Relaxed structures from a DFT study of a Si dangling bond (backed by two C and one N) near the interface of nitrided SiO2 on 4H-SiC(11-20)

They can include metastable forms and reference structures, such as a clean host or a free molecule. Learned potentials proposed many of the starting structures, and made any amorphous part.

A reaction's end (C68H5N12O61Si107, net moment 1 μB), relaxed in r2SCAN:
253
Lattice="10.6618 0 0 0 10.0772 0 0.2082 1.0451 27.3764" pbc="T T T"
Si 2.623 0.175 0.594
C 2.699 2.14 0.558
Si 8.009 0.372 0.736
Si 0.932 2.886 0.658
Si 6.282 2.86 0.732
Si 9.952 5.391 0.679
Si 6.198 7.816 0.703
C 6.292 9.683 0.705
Si 4.579 5.292 0.778
Si 0.933 7.843 0.777
N 7.847 2.111 0.944
N 0.878 4.646 0.858
N 6.2 4.614 0.898
N 4.622 7.043 0.899
N 10.011 7.138 0.907
N 1 9.603 0.852
C 0.043 2.127 2.14
C 8.93 4.663 2.114
C 7.204 7.171 2.148
C 3.613 9.666 2.123
Si 0.073 0.238 2.172
Si 5.37 0.273 2.194
C 5.351 2.157 2.223
Si 3.585 2.749 2.196
Si 8.916 2.771 2.18
C 3.58 4.646 2.22
Si 1.82 5.278 2.207
Si 7.161 5.285 2.195
C 1.875 7.158 2.223
Si 3.645 7.76 2.204
Si 8.979 7.797 2.185
C 8.962 9.694 2.164
Si 2.717 0.222 3.708
Si 8.066 0.25 3.735
C 2.696 2.121 3.724
Si 0.921 2.753 3.726
Si 6.268 2.768 3.75
C 0.933 4.646 3.749
Si 9.82 5.282 3.724
Si 6.297 7.802 3.728
C 0.937 9.688 3.741
C 6.283 9.695 3.724
C 8.063 2.152 3.752
C 6.284 4.663 3.756
Si 4.494 5.278 3.76
C 4.516 7.179 3.762
C 9.83 7.182 3.752
Si 0.957 7.796 3.756
Si 0.059 0.241 5.282
Si 5.393 0.242 5.268
C 0.049 2.135 5.277
C 5.381 2.137 5.282
Si 3.6 2.753 5.272
Si 8.937 2.763 5.289
C 3.603 4.644 5.288
C 8.937 4.652 5.272
Si 1.825 5.275 5.285
Si 7.162 5.285 5.287
C 1.841 7.172 5.288
C 7.173 7.18 5.273
Si 3.619 7.799 5.288
Si 8.948 7.801 5.285
C 3.612 9.688 5.262
C 8.943 9.69 5.278
C 2.716 2.135 6.818
C 8.047 2.139 6.828
Si 0.94 2.758 6.817
Si 6.27 2.763 6.819
C 0.941 4.647 6.823
C 6.273 4.652 6.824
Si 4.495 5.279 6.823
Si 9.829 5.282 6.815
C 4.503 7.175 6.826
C 9.835 7.176 6.821
Si 0.95 7.798 6.821
Si 6.279 7.802 6.81
C 0.946 9.687 6.826
C 6.276 9.69 6.81
Si 2.722 10.319 6.812
Si 8.054 10.321 6.817
C 7.17 7.177 8.345
Si 5.387 10.322 8.346
C 5.38 2.139 8.352
C 10.714 2.134 8.358
Si 3.604 2.76 8.362
Si 8.936 2.759 8.366
C 3.606 4.649 8.36
C 8.938 4.648 8.356
Si 1.83 5.279 8.358
Si 7.164 5.283 8.357
C 1.839 7.174 8.353
Si 3.615 7.801 8.362
Si 8.947 7.799 8.354
C 3.61 9.69 8.357
C 8.944 9.688 8.357
Si 10.72 10.318 8.369
C 2.712 2.136 9.91
C 8.043 2.137 9.908
Si 0.933 2.755 9.901
Si 6.266 2.764 9.888
C 0.939 4.644 9.895
C 6.273 4.653 9.895
Si 4.499 5.282 9.894
Si 9.824 5.276 9.896
C 4.51 7.179 9.901
C 9.84 7.171 9.887
Si 0.956 7.795 9.889
Si 6.287 7.802 9.882
C 0.948 9.685 9.92
C 6.279 9.69 9.878
Si 2.724 10.317 9.906
Si 8.056 10.32 9.897
C 5.383 2.149 11.42
C 10.705 2.13 11.44
C 8.925 4.641 11.443
C 3.62 4.658 11.432
Si 1.834 5.268 11.426
Si 7.152 5.287 11.433
C 1.85 7.175 11.413
C 7.179 7.183 11.413
Si 3.631 7.8 11.445
Si 8.966 7.8 11.422
C 8.941 9.692 11.439
Si 5.4 10.324 11.41
Si 8.921 2.747 11.46
Si 3.593 2.766 11.453
C 3.612 9.697 11.453
Si 10.719 10.309 11.472
C 6.294 9.693 12.95
C 2.667 2.145 13.036
C 8.02 2.126 13.039
Si 0.892 2.722 13.008
Si 6.252 2.772 12.977
C 0.932 4.626 12.973
C 6.267 4.662 13.013
Si 4.482 5.291 12.993
Si 9.845 5.284 12.954
C 4.554 7.173 13.012
C 9.889 7.171 12.955
Si 0.997 7.789 12.969
Si 6.32 7.798 12.972
Si 2.707 10.338 13.002
Si 8.071 10.299 13.008
C 0.952 9.677 13.074
N 2.015 7.107 14.237
N 10.576 2.004 14.324
N 5.226 2.143 14.255
N 3.493 4.626 14.31
N 7.324 7.139 14.273
N 9.011 9.579 14.346
Si 1.883 5.371 14.407
Si 8.937 7.817 14.434
Si 5.348 10.456 14.368
Si 8.992 2.765 14.535
Si 3.644 2.874 14.465
C 8.998 4.668 14.541
Si 7.242 5.38 14.461
Si 3.591 7.822 14.476
C 3.651 9.688 14.48
Si 10.601 10.328 14.559
H 3.141 10.043 15.385
O 6.348 10.113 15.581
O 0.919 5.154 15.726
O 9.644 7.11 15.746
H 8.412 2.272 15.803
O 6.461 4.928 15.805
Si 9.979 5.498 15.909
O 4.183 7.32 15.905
O 3.144 2.521 15.994
O 0.446 9.888 16.074
O 4.153 4.682 17.125
Si 5.737 5.047 17.226
Si 6.395 10.014 17.162
Si 3.332 3.321 17.409
O 9.537 5.046 17.4
Si 4.638 7.593 17.428
O 5.139 9.116 17.628
O 7.778 9.338 17.586
Si 0.533 9.968 17.707
O 6.41 1.41 17.773
O 5.84 6.562 17.766
O 0.386 1.443 18.104
O 1.896 3.579 18.075
O 6.404 3.996 18.249
O 1.957 9.435 18.263
O 4.216 2.502 18.506
O 3.424 7.332 18.462
O 10.084 9.144 18.57
Si 5.824 2.562 18.712
Si 0.939 2.655 18.998
Si 9.868 5.012 18.98
Si 8.53 9.282 19.008
O 0.43 6.032 19.311
Si 2.742 8.506 19.338
O 10.316 3.528 19.44
O 7.895 8.021 19.79
O 8.608 5.482 19.892
O 8.268 10.588 19.944
O 3.937 9.312 20.064
O 6.299 2.324 20.222
O 1.81 2.137 20.254
O 1.78 7.902 20.495
Si 0.659 6.775 20.735
Si 8.426 6.853 20.757
Si 7.204 1.201 20.961
O 9.896 7.376 21.235
Si 4.56 9.778 21.475
O 6.147 10.138 21.452
Si 2.354 1.828 21.727
O 3.756 1.05 21.834
O 1.048 5.698 21.893
O 7.445 6.617 22.009
O 8.045 1.965 22.121
O 1.189 0.955 22.453
O 4.292 8.59 22.538
O 2.644 3.183 22.581
O 9.65 4.139 22.614
Si 8.312 3.281 23.035
O 6.985 4.218 22.955
Si 10.827 5.15 23.138
Si 6.833 5.803 23.282
O 5.299 6.312 23.555
Si 4.935 7.889 23.842
O 10.209 6.368 23.973
O 6.387 8.542 24.046
Si 1.046 10.823 24.052
Si 2.338 3.375 24.156
O 1.151 4.472 24.232
O 10.161 10.752 24.438
O 1.9 9.548 24.515
O 8.609 2.803 24.562
O 7.708 6.017 24.638
O 1.742 2.015 24.777
O 8.893 8.296 25.002
O 7.565 10.548 24.955
O 3.585 3.797 25.069
Si 9.11 6.701 25.092
O 4.01 8.219 25.14
Si 8.905 1.343 25.19
Si 7.433 8.963 25.174
Si 2.845 9.164 25.772
H 0.379 4.055 25.92
H 7.678 4.424 26.512
Si 4.014 4.001 26.616
O 9.551 6.183 26.559
O 6.926 8.425 26.607
O 3.381 10.489 26.609
O 0.225 3.572 26.743
O 9.132 1.254 26.778
O 5.547 3.442 26.828
O 4.106 5.628 26.844
O 1.885 8.361 26.799
H 5.973 11.079 27.186

A reaction's end (C68H5N12O61Si107, net moment 1 μB), relaxed in r2SCAN:
253
Lattice="10.6618 0 0 0 10.0772 0 0.2082 1.0451 27.3764" pbc="T T T"
C 2.746 2.09 0.515
Si 2.645 0.157 0.601
Si 7.996 0.402 0.741
Si 9.918 5.41 0.674
Si 6.184 7.819 0.717
C 6.292 9.695 0.7
Si 6.263 2.861 0.79
N 0.843 4.692 0.813
Si 4.589 5.289 0.779
Si 0.921 7.84 0.77
N 0.997 9.611 0.839
N 7.869 2.165 0.896
Si 1.097 2.958 0.904
N 6.214 4.612 0.892
N 4.612 7.046 0.893
N 9.982 7.156 0.888
C 8.926 4.676 2.126
C 3.614 9.655 2.131
Si 0.071 0.234 2.177
Si 5.363 0.277 2.204
C 10.668 2.114 2.16
C 5.33 2.158 2.241
Si 3.523 2.777 2.198
Si 8.902 2.786 2.201
C 3.599 4.668 2.218
Si 1.814 5.235 2.201
Si 7.155 5.289 2.204
C 1.863 7.147 2.209
C 7.191 7.176 2.154
Si 3.632 7.749 2.207
Si 8.964 7.805 2.183
C 8.953 9.702 2.153
Si 2.718 0.22 3.717
Si 8.061 0.255 3.737
C 2.702 2.106 3.742
Si 0.941 2.774 3.704
Si 9.819 5.292 3.732
C 9.822 7.192 3.746
Si 0.954 7.792 3.748
Si 6.288 7.805 3.736
C 0.935 9.685 3.739
C 6.279 9.698 3.728
C 8.051 2.157 3.756
Si 6.256 2.772 3.763
C 0.923 4.66 3.758
C 6.281 4.665 3.763
Si 4.495 5.283 3.761
C 4.51 7.182 3.766
Si 5.388 0.244 5.274
Si 0.059 0.251 5.28
C 0.053 2.142 5.273
C 5.378 2.139 5.292
Si 3.597 2.752 5.277
Si 8.942 2.767 5.29
C 3.6 4.644 5.288
C 8.934 4.656 5.275
Si 1.82 5.279 5.285
Si 7.161 5.286 5.292
C 1.837 7.176 5.286
C 7.17 7.182 5.276
Si 3.615 7.8 5.292
Si 8.945 7.807 5.284
C 3.611 9.684 5.269
C 8.942 9.695 5.276
C 2.713 2.137 6.824
C 8.047 2.142 6.829
Si 0.937 2.761 6.815
Si 6.269 2.766 6.823
C 0.939 4.65 6.826
C 6.271 4.654 6.828
Si 4.492 5.279 6.824
Si 9.829 5.284 6.815
C 4.501 7.175 6.83
C 9.832 7.179 6.82
Si 0.947 7.802 6.819
Si 6.276 7.803 6.813
C 0.943 9.69 6.825
C 6.274 9.691 6.813
Si 2.719 10.321 6.814
Si 8.052 10.326 6.817
C 7.168 7.179 8.347
Si 5.385 10.325 8.348
C 5.378 2.142 8.356
C 10.711 2.138 8.36
Si 3.601 2.763 8.364
Si 8.936 2.762 8.367
C 3.604 4.652 8.363
C 8.937 4.651 8.358
Si 1.827 5.281 8.358
Si 7.162 5.286 8.359
C 1.836 7.177 8.353
Si 3.612 7.802 8.363
Si 8.944 7.802 8.354
C 3.607 9.692 8.36
C 8.942 9.691 8.358
Si 10.718 10.322 8.368
C 2.71 2.139 9.914
C 8.041 2.14 9.91
Si 0.93 2.757 9.902
Si 6.264 2.767 9.889
C 0.936 4.647 9.897
C 6.271 4.656 9.898
Si 4.496 5.285 9.895
Si 9.822 5.278 9.897
C 4.508 7.182 9.903
C 9.837 7.174 9.888
Si 0.954 7.798 9.889
Si 6.284 7.805 9.883
C 0.945 9.688 9.921
C 6.276 9.692 9.879
Si 2.721 10.32 9.907
Si 8.054 10.323 9.897
C 10.702 2.133 11.441
C 5.38 2.152 11.423
C 8.922 4.644 11.445
C 3.617 4.66 11.435
Si 1.831 5.271 11.427
Si 7.149 5.29 11.435
C 1.847 7.178 11.414
C 7.176 7.186 11.415
Si 3.628 7.803 11.445
Si 8.963 7.803 11.422
C 8.939 9.695 11.44
Si 5.397 10.327 11.41
Si 8.918 2.75 11.46
Si 3.591 2.768 11.454
C 3.609 9.7 11.455
Si 10.716 10.312 11.472
C 2.664 2.148 13.039
C 8.017 2.129 13.04
Si 0.888 2.725 13.008
Si 6.248 2.775 12.978
C 0.929 4.629 12.976
C 6.263 4.665 13.016
Si 4.479 5.293 12.995
Si 9.842 5.286 12.954
C 4.551 7.176 13.012
C 9.886 7.174 12.957
Si 0.994 7.792 12.97
Si 6.317 7.801 12.972
C 6.291 9.696 12.95
Si 2.704 10.34 13.003
Si 8.068 10.302 13.007
C 0.949 9.68 13.076
N 2.012 7.11 14.24
N 10.573 2.009 14.325
N 5.222 2.147 14.257
N 3.49 4.629 14.313
N 7.32 7.142 14.275
N 9.007 9.583 14.347
Si 1.879 5.374 14.409
Si 8.934 7.82 14.434
Si 5.345 10.461 14.366
Si 8.988 2.768 14.535
Si 3.64 2.877 14.465
C 8.995 4.671 14.542
Si 7.239 5.383 14.462
Si 3.588 7.824 14.474
C 3.649 9.689 14.481
Si 10.596 10.333 14.557
H 3.138 10.045 15.387
O 6.348 10.125 15.578
O 0.915 5.157 15.73
O 9.639 7.113 15.748
H 8.41 2.276 15.805
O 6.463 4.931 15.81
Si 9.974 5.502 15.91
O 4.188 7.317 15.899
O 3.142 2.521 15.996
O 0.438 9.901 16.077
O 4.154 4.681 17.129
Si 5.738 5.047 17.228
Si 6.397 10.017 17.157
Si 3.334 3.32 17.41
O 9.528 5.049 17.403
Si 4.638 7.593 17.422
O 5.143 9.115 17.621
O 7.783 9.341 17.574
Si 0.527 9.981 17.706
O 6.412 1.407 17.784
O 5.835 6.561 17.773
O 0.37 1.453 18.119
O 1.9 3.58 18.081
O 6.404 3.997 18.254
O 1.959 9.461 18.256
O 3.414 7.341 18.448
O 4.216 2.501 18.51
O 10.084 9.147 18.571
Si 5.825 2.562 18.716
Si 0.938 2.665 19.004
Si 9.868 5.029 18.98
Si 8.527 9.28 18.998
O 0.418 6.069 19.291
Si 2.744 8.522 19.321
O 10.328 3.552 19.453
O 7.877 8.019 19.774
O 8.616 5.489 19.912
O 8.26 10.581 19.941
O 3.952 9.314 20.044
O 6.298 2.324 20.229
O 1.808 2.141 20.263
O 1.774 7.936 20.482
Si 0.645 6.815 20.714
Si 8.421 6.871 20.757
Si 7.203 1.198 20.959
O 9.886 7.422 21.22
Si 4.559 9.759 21.466
O 6.141 10.145 21.466
Si 2.348 1.823 21.732
O 3.721 1.003 21.848
O 1.025 5.735 21.867
O 7.451 6.638 22.02
O 8.068 1.955 22.111
O 1.149 1.019 22.482
O 4.294 8.553 22.509
O 2.681 3.154 22.602
O 9.715 4.101 22.655
O 7.02 4.218 22.904
Si 8.34 3.277 23.016
Si 0.194 5.179 23.143
Si 6.831 5.791 23.27
O 5.288 6.28 23.532
Si 4.91 7.854 23.825
O 10.17 6.361 23.974
O 6.356 8.513 24.057
Si 1.003 10.876 24.072
Si 2.36 3.436 24.152
O 1.279 4.613 24.195
O 1.932 9.658 24.518
O 10.123 10.718 24.455
O 8.579 2.782 24.553
O 7.675 5.976 24.648
O 1.566 2.153 24.822
O 8.859 8.259 25.016
O 7.523 10.51 24.995
O 3.637 3.726 25.069
Si 9.075 6.661 25.106
O 3.961 8.188 25.105
Si 8.848 1.315 25.171
Si 7.399 8.917 25.192
Si 2.839 9.164 25.768
H 0.748 2.904 26.11
Si 4.068 3.978 26.615
O 9.481 6.133 26.577
O 6.9 8.398 26.625
O 3.4 10.466 26.612
O 9.139 1.361 26.758
O 0.333 3.535 26.753
O 5.624 3.474 26.817
O 4.118 5.607 26.842
O 1.844 8.374 26.765
H 10.067 3.261 26.894
H 5.96 11.091 27.189

A reaction's end (C68H5N12O61Si107, net moment 1 μB), relaxed in r2SCAN:
253
Lattice="10.6618 0 0 0 10.0772 0 0.2082 1.0451 27.3764" pbc="T T T"
Si 2.637 0.171 0.611
C 2.711 2.129 0.574
Si 8.017 0.372 0.736
Si 0.95 2.879 0.664
Si 6.29 2.854 0.74
Si 9.951 5.388 0.676
Si 6.198 7.807 0.709
C 6.301 9.676 0.706
Si 4.58 5.281 0.778
Si 0.935 7.844 0.776
N 0.871 4.635 0.863
N 6.202 4.609 0.904
N 4.621 7.034 0.903
N 10.014 7.137 0.908
N 1.005 9.608 0.854
N 7.857 2.109 0.95
C 8.933 4.661 2.118
C 3.622 9.658 2.132
Si 0.079 0.24 2.18
Si 5.38 0.267 2.199
C 0.051 2.129 2.155
C 5.359 2.151 2.231
Si 3.592 2.743 2.206
Si 8.923 2.769 2.188
C 3.58 4.64 2.222
Si 1.817 5.271 2.208
Si 7.164 5.281 2.199
C 1.877 7.153 2.221
C 7.207 7.167 2.152
Si 3.648 7.751 2.209
Si 8.983 7.794 2.187
C 8.97 9.691 2.164
Si 2.723 0.218 3.716
Si 8.072 0.247 3.738
C 2.701 2.117 3.732
Si 0.925 2.751 3.736
Si 9.823 5.279 3.727
Si 6.301 7.798 3.732
C 0.942 9.684 3.745
C 6.289 9.69 3.729
C 8.068 2.149 3.759
Si 6.274 2.764 3.756
C 0.937 4.644 3.755
C 6.287 4.659 3.76
Si 4.496 5.273 3.763
C 4.52 7.174 3.767
C 9.833 7.179 3.754
Si 0.96 7.791 3.757
Si 0.064 0.238 5.287
Si 5.398 0.239 5.273
C 0.054 2.132 5.285
C 5.386 2.134 5.288
Si 3.605 2.75 5.278
Si 8.942 2.76 5.295
C 3.607 4.64 5.292
C 8.941 4.649 5.275
Si 1.829 5.272 5.289
Si 7.166 5.281 5.291
C 1.845 7.169 5.291
C 7.177 7.176 5.277
Si 3.623 7.796 5.292
Si 8.952 7.798 5.288
C 3.618 9.684 5.268
C 8.948 9.687 5.28
C 2.72 2.132 6.824
C 8.051 2.136 6.833
Si 0.944 2.756 6.823
Si 6.274 2.76 6.824
C 0.945 4.644 6.827
C 6.277 4.649 6.828
Si 4.499 5.276 6.827
Si 9.833 5.279 6.818
C 4.507 7.172 6.83
C 9.839 7.173 6.824
Si 0.954 7.796 6.824
Si 6.283 7.799 6.814
C 0.951 9.684 6.83
C 6.28 9.687 6.814
Si 2.726 10.316 6.817
Si 8.058 10.319 6.821
C 7.174 7.174 8.348
Si 5.391 10.32 8.35
C 5.384 2.136 8.356
C 10.717 2.132 8.363
Si 3.608 2.758 8.366
Si 8.94 2.757 8.37
C 3.61 4.647 8.364
C 8.942 4.646 8.359
Si 1.833 5.277 8.362
Si 7.167 5.281 8.361
C 1.843 7.172 8.356
Si 3.618 7.798 8.365
Si 8.95 7.797 8.357
C 3.614 9.688 8.361
C 8.948 9.686 8.36
Si 10.724 10.316 8.373
C 2.715 2.134 9.914
C 8.046 2.135 9.912
Si 0.936 2.753 9.905
Si 6.27 2.763 9.891
C 0.942 4.642 9.898
C 6.277 4.651 9.898
Si 4.502 5.28 9.897
Si 9.827 5.274 9.899
C 4.514 7.177 9.904
C 9.843 7.17 9.89
Si 0.96 7.794 9.892
Si 6.291 7.8 9.884
C 0.951 9.683 9.924
C 6.282 9.688 9.88
Si 2.727 10.316 9.909
Si 8.06 10.318 9.9
C 5.385 2.148 11.423
C 10.708 2.128 11.443
C 8.927 4.64 11.445
C 3.622 4.656 11.435
Si 1.837 5.267 11.429
Si 7.155 5.286 11.437
C 1.853 7.174 11.416
C 7.182 7.182 11.415
Si 3.634 7.799 11.447
Si 8.969 7.799 11.425
C 8.944 9.691 11.442
Si 5.402 10.323 11.411
Si 8.923 2.746 11.463
Si 3.596 2.764 11.456
C 3.615 9.696 11.456
Si 10.722 10.308 11.476
C 2.669 2.144 13.039
C 8.022 2.126 13.041
Si 0.894 2.722 13.011
Si 6.254 2.771 12.979
C 0.934 4.625 12.976
C 6.269 4.661 13.016
Si 4.484 5.29 12.996
Si 9.847 5.283 12.956
C 4.557 7.172 13.012
C 9.892 7.17 12.958
Si 1 7.788 12.973
Si 6.323 7.797 12.973
C 6.296 9.692 12.95
Si 2.709 10.337 13.005
Si 8.074 10.298 13.01
C 0.955 9.677 13.078
N 2.018 7.106 14.24
N 10.578 2.005 14.325
N 5.226 2.143 14.256
N 3.495 4.626 14.312
N 7.326 7.139 14.274
N 9.013 9.579 14.348
Si 1.884 5.371 14.411
Si 8.94 7.817 14.436
Si 5.35 10.457 14.368
Si 8.994 2.765 14.537
Si 3.645 2.873 14.468
C 9 4.668 14.541
Si 7.244 5.379 14.463
Si 3.595 7.821 14.475
C 3.654 9.686 14.482
Si 10.602 10.33 14.561
H 3.144 10.04 15.388
O 6.356 10.12 15.576
O 0.919 5.154 15.729
O 9.645 7.109 15.748
H 8.415 2.272 15.806
O 6.467 4.928 15.809
Si 9.978 5.497 15.911
O 4.199 7.314 15.896
O 3.144 2.519 15.995
O 0.445 9.899 16.079
O 4.157 4.679 17.124
Si 5.74 5.045 17.229
Si 6.404 10.017 17.156
Si 3.335 3.319 17.41
O 9.525 5.04 17.398
Si 4.644 7.592 17.421
O 5.151 9.113 17.617
O 7.793 9.35 17.573
Si 0.534 9.984 17.71
O 6.411 1.41 17.774
O 5.84 6.559 17.773
O 0.374 1.457 18.114
O 1.9 3.583 18.077
O 6.406 3.995 18.254
O 1.968 9.466 18.257
O 3.414 7.341 18.439
O 4.216 2.5 18.508
O 10.091 9.15 18.572
Si 5.825 2.56 18.715
Si 0.941 2.667 19.005
Si 9.865 5.029 18.976
Si 8.533 9.286 19
O 0.412 6.076 19.274
Si 2.749 8.52 19.32
O 10.33 3.554 19.451
O 7.876 8.024 19.766
O 8.611 5.492 19.902
O 8.268 10.587 19.941
O 3.964 9.299 20.044
O 6.297 2.32 20.226
O 1.813 2.143 20.258
O 1.775 7.933 20.475
Si 0.642 6.815 20.702
Si 8.418 6.873 20.75
Si 7.208 1.201 20.962
O 9.884 7.426 21.207
Si 4.57 9.759 21.464
O 6.152 10.139 21.461
Si 2.355 1.815 21.727
O 3.739 1.011 21.827
O 1.017 5.725 21.844
O 7.445 6.64 22.009
O 8.062 1.969 22.11
O 1.167 0.974 22.455
O 4.299 8.563 22.518
O 2.678 3.144 22.601
O 9.696 4.119 22.654
O 7.012 4.229 22.926
Si 8.332 3.284 23.03
Si 0.192 5.182 23.132
Si 6.84 5.806 23.275
O 5.298 6.295 23.553
Si 4.925 7.872 23.833
O 10.196 6.391 23.952
O 6.376 8.523 24.049
Si 0.998 10.854 24.048
Si 2.335 3.417 24.153
O 1.273 4.607 24.171
O 10.115 10.728 24.424
O 1.908 9.627 24.526
O 8.571 2.785 24.561
O 7.707 6.011 24.636
O 1.585 2.11 24.785
O 8.88 8.289 25.013
O 7.522 10.528 24.982
O 3.6 3.719 25.088
Si 9.112 6.692 25.092
O 3.988 8.226 25.12
Si 8.859 1.325 25.181
Si 7.415 8.938 25.184
Si 2.844 9.185 25.768
H 0.599 2.891 26.136
H 7.673 4.432 26.51
Si 4.024 3.98 26.626
O 9.536 6.186 26.566
O 6.909 8.399 26.615
O 3.389 10.503 26.612
O 0.302 3.616 26.701
O 9.136 1.269 26.765
O 5.559 3.428 26.84
O 4.112 5.609 26.843
O 1.881 8.378 26.788
H 5.978 11.074 27.189
